Relaxed structures from a DFT study of these cases:
- interstitial B in Co (P63/mmc); ferromagnetic
- a neutral Co vacancy in Co (P63/mmc); ferromagnetic
- B trapped at a vacancy in Co (P63/mmc); ferromagnetic
- B migration by the interstitial mechanism in Co (P63/mmc); ferromagnetic

They can include metastable forms, forms that only their symmetry keeps from distorting, and reference structures, such as a clean host or a free molecule. Many lattices were held, and may come from another functional. Learned potentials proposed many of the starting structures, and made any amorphous part.

A supercell (1 B and 96 Co atoms, net moment 156.4 μB), relaxed in RPBE:
97
Lattice="10.0648 0 0 -5.0324 8.7164 0 0 0 12.1992" pbc="T T T"
Co 2.516 1.554 0.923
Co -3.861 7.941 0.923
Co -1.171 7.94 0.923
Co -0.015 1.462 1.014
Co 5.048 1.462 1.014
Co 7.549 1.454 1.016
Co -1.259 3.632 1.016
Co 1.254 3.645 1.014
Co 3.779 3.645 1.014
Co 6.292 3.632 1.016
Co -2.516 5.795 1.014
Co 0.009 5.801 1.014
Co 2.516 5.811 1.014
Co 5.024 5.801 1.014
Co 1.272 7.988 1.015
Co 3.761 7.988 1.015
B 2.517 0 2.034
Co 6.304 0.729 3.053
Co 8.793 0.729 3.053
Co 1.171 0.777 3.144
Co 3.862 0.777 3.144
Co -0.008 2.916 3.053
Co 2.516 2.923 3.053
Co 5.041 2.916 3.053
Co 7.549 2.906 3.054
Co -1.253 5.072 3.053
Co 1.26 5.086 3.051
Co 3.773 5.086 3.051
Co 6.286 5.072 3.053
Co -2.516 7.164 3.144
Co 0.015 7.255 3.053
Co 2.516 7.263 3.051
Co 5.018 7.255 3.053
Co -0.022 1.466 5.117
Co 2.517 1.466 5.108
Co 5.055 1.466 5.117
Co 7.549 1.454 5.09
Co -1.258 3.632 5.09
Co 1.257 3.633 5.084
Co 3.776 3.633 5.084
Co 6.291 3.632 5.09
Co -2.516 5.786 5.117
Co 0 5.81 5.084
Co 2.516 5.811 5.083
Co 5.033 5.81 5.084
Co -3.785 7.984 5.108
Co -1.247 7.984 5.108
Co 1.26 7.992 5.084
Co 3.773 7.991 5.084
Co 1.256 0.728 7.128
Co 3.777 0.728 7.128
Co 6.295 0.724 7.125
Co 8.802 0.724 7.125
Co 0.001 2.911 7.125
Co 2.516 2.911 7.116
Co 5.032 2.911 7.125
Co 7.549 2.906 7.122
Co -1.253 5.082 7.125
Co 1.261 5.087 7.112
Co 3.772 5.087 7.112
Co 6.286 5.082 7.125
Co -2.516 7.261 7.128
Co 0.005 7.262 7.116
Co 2.516 7.261 7.112
Co 5.028 7.262 7.116
Co 2.517 1.456 9.139
Co 1.253 3.635 9.142
Co 3.779 3.635 9.142
Co 0 5.806 9.142
Co 2.516 5.811 9.145
Co 5.033 5.806 9.142
Co -3.777 7.989 9.139
Co -1.255 7.989 9.139
Co 1.263 7.993 9.142
Co 3.77 7.993 9.142
Co -0.004 1.456 9.15
Co 5.037 1.456 9.15
Co 7.549 1.456 9.155
Co -1.26 3.631 9.155
Co 6.294 3.631 9.155
Co -2.516 5.806 9.15
Co 2.516 2.931 11.149
Co 0.022 7.251 11.149
Co 5.01 7.251 11.149
Co 1.247 0.733 11.158
Co 3.785 0.733 11.158
Co 6.292 0.726 11.182
Co 8.806 0.726 11.182
Co 0 2.907 11.182
Co 5.032 2.907 11.182
Co 7.549 2.906 11.183
Co -1.256 5.084 11.182
Co 1.259 5.085 11.176
Co 3.774 5.085 11.176
Co 6.289 5.084 11.182
Co -2.516 7.252 11.158
Co 2.516 7.263 11.176

A supercell (95 Co atoms, net moment 157.2 μB), relaxed in RPBE:
95
Lattice="10.0648 0 0 -5.0324 8.7164 0 0 0 12.1992" pbc="T T T"
Co 2.491 1.446 1.017
Co 7.572 1.446 1.017
Co 5.032 1.455 1.016
Co -1.241 3.615 1.017
Co 1.239 3.615 1.016
Co 3.776 3.634 1.016
Co 6.287 3.634 1.017
Co -2.519 5.81 1.017
Co -0.001 5.813 1.016
Co 2.517 5.81 1.016
Co 5.031 5.808 1.016
Co -3.781 8.014 1.017
Co -1.258 7.99 1.017
Co 1.256 7.99 1.017
Co 3.78 8.014 1.017
Co 1.234 0.739 3.023
Co 3.773 0.727 3.048
Co 6.289 0.727 3.048
Co 8.828 0.739 3.023
Co -0.001 2.88 3.023
Co 2.513 2.905 3.047
Co 7.55 2.905 3.047
Co -1.259 5.085 3.048
Co 1.257 5.085 3.048
Co -2.517 7.264 3.048
Co -0.001 7.264 3.05
Co 2.515 7.264 3.048
Co 5.031 7.266 3.047
Co 5.031 2.908 3.051
Co 3.775 5.084 3.052
Co 6.287 5.084 3.052
Co -0.001 1.453 5.109
Co 2.51 1.45 5.067
Co 5.032 1.451 5.082
Co 7.553 1.45 5.067
Co -1.254 3.629 5.067
Co 1.252 3.629 5.067
Co 3.772 3.631 5.087
Co 6.291 3.631 5.087
Co -2.515 5.812 5.082
Co -0.001 5.812 5.084
Co 2.513 5.812 5.082
Co 5.031 5.813 5.088
Co -3.776 7.996 5.067
Co -1.258 7.99 5.083
Co 1.256 7.989 5.083
Co 3.774 7.996 5.067
Co 1.258 0.726 7.116
Co 3.77 0.73 7.116
Co 6.293 0.729 7.116
Co 8.805 0.726 7.116
Co -0.001 2.907 7.116
Co 2.513 2.905 7.116
Co 5.032 2.906 7.116
Co 7.55 2.905 7.116
Co -1.26 5.081 7.116
Co 1.258 5.081 7.116
Co 3.773 5.085 7.116
Co 6.29 5.085 7.116
Co -2.521 7.266 7.116
Co -0.001 7.264 7.116
Co 2.519 7.265 7.116
Co 5.032 7.267 7.117
Co -0.001 1.453 9.124
Co 3.772 3.631 9.145
Co 6.291 3.631 9.145
Co -0.001 5.812 9.149
Co 5.032 5.813 9.145
Co -1.258 7.99 9.149
Co 1.256 7.99 9.149
Co 2.51 1.45 9.165
Co 5.032 1.451 9.15
Co 7.553 1.45 9.165
Co -1.254 3.629 9.165
Co 1.252 3.629 9.165
Co -2.515 5.812 9.15
Co 2.514 5.812 9.15
Co -3.775 7.996 9.165
Co 3.774 7.996 9.165
Co 1.234 0.74 11.21
Co 3.773 0.727 11.184
Co 6.289 0.727 11.184
Co 8.828 0.74 11.21
Co -0.001 2.88 11.21
Co 2.513 2.904 11.185
Co 5.031 2.908 11.18
Co 7.55 2.905 11.185
Co -1.259 5.085 11.184
Co 1.257 5.085 11.184
Co 3.775 5.084 11.18
Co 6.287 5.084 11.18
Co -2.517 7.264 11.184
Co -0.001 7.264 11.183
Co 2.515 7.264 11.184
Co 5.031 7.266 11.185

A supercell (1 B and 95 Co atoms, net moment 155.8 μB), relaxed in RPBE:
96
Lattice="10.0648 0 0 -5.0324 8.7164 0 0 0 12.1992" pbc="T T T"
B -0.065 1.488 1.015
Co 2.461 1.461 1.016
Co 5.029 1.458 1.016
Co 7.6 1.463 1.016
Co -1.24 3.58 1.017
Co 1.236 3.585 1.016
Co 3.769 3.633 1.016
Co 6.29 3.632 1.016
Co -2.522 5.809 1.016
Co -0.003 5.81 1.016
Co 2.517 5.811 1.016
Co 5.029 5.815 1.016
Co -3.81 8.033 1.017
Co -1.263 7.993 1.016
Co 1.257 7.993 1.016
Co 3.803 8.034 1.017
Co 1.22 0.749 3.002
Co 3.767 0.73 3.04
Co 6.291 0.73 3.039
Co 8.837 0.748 3.002
Co -0.003 2.869 3.003
Co -1.262 5.082 3.039
Co 1.255 5.083 3.04
Co -2.523 7.268 3.039
Co -0.004 7.266 3.046
Co 2.516 7.268 3.04
Co 2.524 2.915 3.059
Co 5.029 2.909 3.051
Co 7.532 2.915 3.061
Co 3.773 5.086 3.051
Co 6.285 5.086 3.052
Co 5.029 7.252 3.06
Co 2.504 1.448 5.063
Co 7.552 1.448 5.064
Co -0.005 1.456 5.097
Co 5.029 1.451 5.077
Co -1.253 3.631 5.064
Co 1.245 3.631 5.064
Co 3.769 3.633 5.09
Co 6.288 3.633 5.09
Co -2.517 5.815 5.077
Co -0.004 5.814 5.078
Co 2.51 5.814 5.078
Co 5.029 5.815 5.09
Co -3.776 8.003 5.063
Co -1.261 7.991 5.078
Co 1.253 7.991 5.078
Co 3.769 8.002 5.064
Co 1.253 0.729 7.116
Co 3.767 0.732 7.115
Co 6.291 0.731 7.116
Co 8.804 0.729 7.116
Co -0.003 2.906 7.115
Co 2.509 2.905 7.115
Co 5.03 2.905 7.116
Co 7.549 2.905 7.116
Co -1.262 5.081 7.116
Co 1.256 5.081 7.116
Co 3.769 5.088 7.116
Co 6.29 5.088 7.116
Co -2.525 7.267 7.116
Co -0.003 7.266 7.116
Co 2.518 7.267 7.116
Co 5.029 7.27 7.116
Co -0.004 1.455 9.135
Co 3.769 3.633 9.141
Co 6.288 3.633 9.142
Co 5.029 5.815 9.141
Co 2.505 1.448 9.168
Co 7.553 1.448 9.167
Co 5.029 1.451 9.154
Co -1.252 3.631 9.167
Co 1.245 3.631 9.167
Co -2.516 5.814 9.154
Co -0.003 5.814 9.153
Co 2.51 5.815 9.154
Co -3.776 8.003 9.169
Co -1.261 7.991 9.153
Co 1.254 7.992 9.153
Co 3.769 8.002 9.168
Co 1.22 0.748 11.231
Co 3.768 0.73 11.191
Co 6.29 0.73 11.192
Co 8.838 0.747 11.23
Co -0.003 2.868 11.23
Co 2.524 2.914 11.171
Co 5.028 2.909 11.18
Co 7.533 2.914 11.171
Co -1.261 5.082 11.192
Co 1.255 5.083 11.192
Co 3.773 5.086 11.18
Co 6.286 5.086 11.18
Co -2.523 7.268 11.192
Co -0.004 7.266 11.185
Co 2.516 7.267 11.192
Co 5.029 7.253 11.172

A supercell (1 B and 95 Co atoms, net moment 155.9 μB), relaxed in RPBE:
96
Lattice="10.0648 0 0 -5.0324 8.7164 0 0 0 12.1992" pbc="T T T"
B -0.022 1.439 1.021
Co 2.462 1.459 1.02
Co 5.03 1.456 1.019
Co 7.601 1.46 1.018
Co -1.24 3.582 1.02
Co 1.236 3.582 1.02
Co 3.77 3.63 1.019
Co 6.291 3.63 1.019
Co -2.521 5.808 1.02
Co -0.001 5.808 1.019
Co 2.518 5.808 1.019
Co 5.031 5.812 1.019
Co -3.809 8.031 1.02
Co -1.262 7.991 1.02
Co 1.259 7.991 1.019
Co 3.806 8.032 1.018
Co 1.225 0.745 3.008
Co 3.771 0.728 3.043
Co 6.294 0.728 3.042
Co 8.843 0.747 3
Co -0.001 2.868 3.008
Co -1.259 5.081 3.043
Co 1.257 5.081 3.043
Co -2.52 7.265 3.043
Co -0.001 7.264 3.049
Co 2.519 7.266 3.042
Co 2.526 2.912 3.063
Co 5.031 2.907 3.055
Co 7.536 2.912 3.063
Co 3.775 5.083 3.054
Co 6.288 5.083 3.055
Co 5.031 7.249 3.062
Co 2.507 1.446 5.067
Co 5.031 1.449 5.08
Co 7.556 1.446 5.066
Co -0.001 1.453 5.102
Co -1.25 3.629 5.067
Co 1.248 3.628 5.068
Co 3.771 3.63 5.093
Co 6.29 3.63 5.093
Co -2.515 5.812 5.081
Co -0.001 5.812 5.082
Co 2.512 5.812 5.081
Co 5.031 5.812 5.093
Co -3.774 7.999 5.067
Co -1.258 7.989 5.081
Co 1.256 7.989 5.081
Co 3.771 8 5.066
Co 1.255 0.726 7.119
Co 3.768 0.729 7.119
Co 6.293 0.729 7.118
Co 8.806 0.726 7.119
Co -0.002 2.904 7.119
Co 2.51 2.903 7.12
Co 5.03 2.902 7.119
Co 7.551 2.902 7.119
Co -1.261 5.079 7.12
Co 1.257 5.079 7.119
Co 3.77 5.085 7.119
Co 6.291 5.085 7.119
Co -2.523 7.265 7.12
Co -0.002 7.263 7.119
Co 2.519 7.265 7.118
Co 5.03 7.268 7.119
Co -0.002 1.452 9.137
Co 3.771 3.63 9.145
Co 6.29 3.63 9.145
Co 5.03 5.812 9.145
Co 2.506 1.445 9.171
Co 5.03 1.448 9.157
Co 7.554 1.445 9.17
Co -1.25 3.627 9.171
Co 1.246 3.627 9.171
Co -2.515 5.812 9.158
Co -0.002 5.811 9.157
Co 2.511 5.812 9.157
Co -3.775 7.999 9.171
Co -1.259 7.989 9.157
Co 1.255 7.989 9.156
Co 3.77 7.999 9.17
Co 1.221 0.745 11.234
Co 3.768 0.727 11.195
Co 6.292 0.727 11.195
Co 8.837 0.744 11.229
Co -0.003 2.864 11.235
Co 2.525 2.911 11.175
Co 5.03 2.906 11.183
Co 7.535 2.911 11.175
Co -1.26 5.079 11.195
Co 1.256 5.079 11.195
Co 3.774 5.082 11.183
Co 6.287 5.082 11.183
Co 5.03 7.249 11.175
Co -2.522 7.265 11.196
Co -0.002 7.263 11.188
Co 2.517 7.264 11.195
